Relaxed structures: Pnma SrV2O6(100) on Fm-3m ZrO2(111)

1 cell of SrV2O6(100) on 4 of ZrO2(111), with [010] along [10-1]; the film is strained by −0.7% and −1.5% in the plane and +1.3% along its normal. The learned potential PET-MAD placed the film on the substrate, for up to three pairs of terminations. DFT then relaxed up to 6 Å on each side of the interface, with the rest of the substrate held and the rest of the film rigid, and the same atoms of each slab alone.

The interface (104 O, 8 Sr, 16 V and 28 Zr atoms), relaxed in r2SCAN+rVV10:
156
Lattice="3.5926 0 0 0 12.4452 0 0 0 57.6" pbc="T T F"
O 0.003 2.074 7.147
O 1.799 5.186 7.147
O 0.003 8.297 7.147
O 1.799 11.408 7.147
Zr 1.795 3.103 7.942
Zr 3.591 6.214 7.942
Zr 1.795 9.326 7.942
Zr 3.591 12.437 7.942
O 1.798 1.035 8.681
O 0.002 4.146 8.681
O 1.798 7.258 8.681
O 0.002 10.369 8.681
O 1.797 3.109 10.089
O 0.001 6.221 10.089
O 1.797 9.332 10.089
O 0.001 12.443 10.089
Zr 1.792 1.035 10.835
Zr 3.588 4.146 10.835
Zr 1.792 7.257 10.835
Zr 3.588 10.369 10.835
O 0.001 2.072 11.564
O 1.797 5.184 11.564
O 0.001 8.295 11.564
O 1.797 11.406 11.564
O 1.796 1.037 13.034
O 0 4.148 13.034
O 1.796 7.26 13.034
O 0 10.371 13.034
Zr 0 2.074 13.767
Zr 1.796 5.186 13.767
Zr 0 8.297 13.767
Zr 1.796 11.408 13.767
O 0 0 14.5
O 1.796 3.111 14.5
O 0 6.223 14.5
O 1.796 9.334 14.5
O 0 2.074 15.967
O 1.796 5.186 15.967
O 0 8.297 15.967
O 1.796 11.408 15.967
Zr 0 0 16.7
Zr 1.796 3.111 16.7
Zr 0 6.223 16.7
Zr 1.796 9.334 16.7
O 1.796 1.037 17.434
O 0 4.148 17.434
O 1.796 7.26 17.434
O 0 10.371 17.434
O 0 0 18.9
O 1.796 3.111 18.9
O 0 6.223 18.9
O 1.796 9.334 18.9
Zr 1.796 1.037 19.634
Zr 0 4.148 19.634
Zr 1.796 7.26 19.634
Zr 0 10.371 19.634
O 0 2.074 20.367
O 1.796 5.186 20.367
O 0 8.297 20.367
O 1.796 11.408 20.367
O 0.021 4.098 21.809
O 3.574 10.305 21.793
O 1.789 1.113 21.887
O 1.804 7.323 21.886
Zr 0.001 2.108 22.559
Zr 1.827 5.202 22.609
Zr 3.591 8.316 22.567
Zr 1.764 11.407 22.571
O 3.554 12.333 23.236
O 0.037 6.137 23.276
O 1.833 3.232 23.408
O 1.767 9.436 23.387
O 0.068 1.92 24.639
O 3.536 8.214 24.677
O 1.746 11.578 24.798
O 1.847 5.378 24.894
Zr 3.492 0.019 25.437
Zr 1.862 3.065 25.516
Zr 0.105 6.305 25.525
Zr 1.745 9.351 25.509
O 0.07 3.941 26.182
O 3.541 10.335 26.218
O 1.913 1.178 26.419
O 1.691 7.525 26.386
O 3.457 6.005 27.773
V 3.446 5.621 29.324
O 3.447 3.958 29.528
O 1.651 6.058 29.752
O 3.451 0.718 30.31
Sr 1.653 2.505 30.524
O 3.448 6.542 31.216
O 3.451 10.702 31.399
V 1.652 6.114 31.685
V 3.45 12.296 31.725
O 1.652 4.587 32.172
O 1.654 0.166 32.257
O 3.45 2.401 32.462
O 1.653 7.152 33.048
Sr 3.45 8.818 33.019
O 3.45 12.378 33.844
O 1.654 10.295 33.938
V 3.45 2.608 34.102
V 1.654 11.921 34.219
O 3.45 4.222 34.443
O 1.653 2.112 34.469
O 3.451 7.574 35.166
Sr 1.655 5.77 35.438
O 1.654 12.128 35.873
O 3.45 1.84 36.052
O 3.45 9.918 36.281
V 1.653 2.145 36.542
V 3.451 8.37 36.663
O 1.652 3.693 36.923
O 1.655 8.064 37.153
O 3.451 5.897 37.33
Sr 3.45 11.993 37.766
O 1.654 1.351 38.04
O 3.451 8.34 38.743
O 1.654 10.411 38.752
V 3.45 5.712 38.992
V 1.655 8.815 39.108
O 3.449 4.116 39.347
O 1.654 6.188 39.359
O 3.45 0.736 40.065
Sr 1.653 2.538 40.337
O 1.654 8.627 40.77
O 3.451 6.463 40.945
O 3.451 10.832 41.164
V 1.655 6.159 41.438
V 3.449 12.377 41.557
O 1.657 4.613 41.828
O 1.653 0.238 42.05
O 3.45 2.412 42.227
Sr 3.45 8.76 42.662
O 1.654 6.958 42.932
O 1.654 10.291 43.644
O 3.449 12.398 43.614
V 3.449 2.629 43.879
V 1.652 11.908 43.971
O 3.451 4.25 44.169
O 1.653 2.178 44.255
Sr 1.653 5.74 45.113
O 3.45 7.37 45.115
O 1.653 12.136 45.603
O 3.449 1.925 45.835
O 3.452 9.913 45.972
V 1.652 2.244 46.366
V 3.449 8.398 46.496
O 1.653 3.835 46.713
O 1.653 7.977 46.951
Sr 3.448 11.994 47.471
O 1.653 1.369 47.776
O 3.449 8.536 48.444
O 1.653 10.678 48.553
V 1.653 9.02 48.884
O 1.65 8.807 50.44

The strained slab of Pnma SrV2O6(100) alone (48 O, 8 Sr and 16 V atoms), relaxed in r2SCAN+rVV10:
72
Lattice="3.5926 0 0 0 12.4452 0 0 0 35.84" pbc="T T F"
O 3.453 5.717 6.531
V 3.454 5.478 8.085
O 3.454 3.817 8.408
O 1.657 5.951 8.531
O 3.454 0.692 9.196
Sr 1.657 2.504 9.487
O 3.454 6.521 10.005
O 3.454 10.671 10.261
V 1.657 6.1 10.472
V 3.454 12.262 10.604
O 1.657 4.589 11.014
O 1.658 0.132 11.139
O 3.454 2.372 11.362
O 1.658 7.143 11.842
Sr 3.454 8.773 11.863
O 3.454 12.334 12.719
O 1.658 10.252 12.816
V 3.454 2.596 12.996
V 1.658 11.877 13.092
O 3.454 4.213 13.322
O 1.658 2.104 13.352
O 3.455 7.55 14.038
Sr 1.659 5.745 14.309
O 1.658 12.103 14.744
O 3.454 1.816 14.924
O 3.454 9.893 15.152
V 1.658 2.121 15.413
V 3.456 8.346 15.534
O 1.656 3.669 15.794
O 1.659 8.039 16.024
O 3.455 5.873 16.201
Sr 3.455 11.969 16.637
O 1.658 1.327 16.911
O 3.455 8.316 17.614
O 1.659 10.386 17.623
V 3.454 5.687 17.863
V 1.659 8.791 17.98
O 3.453 4.091 18.219
O 1.658 6.164 18.23
O 3.454 0.711 18.937
Sr 1.657 2.514 19.208
O 1.658 8.603 19.641
O 3.455 6.438 19.816
O 3.455 10.807 20.035
V 1.659 6.134 20.309
V 3.453 12.352 20.428
O 1.661 4.589 20.699
O 1.657 0.214 20.921
O 3.454 2.387 21.098
Sr 3.454 8.736 21.533
O 1.659 6.934 21.803
O 1.659 10.267 22.515
O 3.454 12.374 22.485
V 3.454 2.604 22.75
V 1.656 11.884 22.842
O 3.455 4.225 23.04
O 1.657 2.153 23.127
Sr 1.658 5.716 23.984
O 3.454 7.346 23.986
O 1.657 12.112 24.475
O 3.454 1.901 24.706
O 3.457 9.888 24.844
V 1.657 2.22 25.237
V 3.453 8.373 25.367
O 1.658 3.811 25.584
O 1.657 7.953 25.823
Sr 3.452 11.97 26.343
O 1.658 1.344 26.647
O 3.454 8.512 27.315
O 1.657 10.653 27.425
V 1.657 8.995 27.755
O 1.655 8.783 29.311
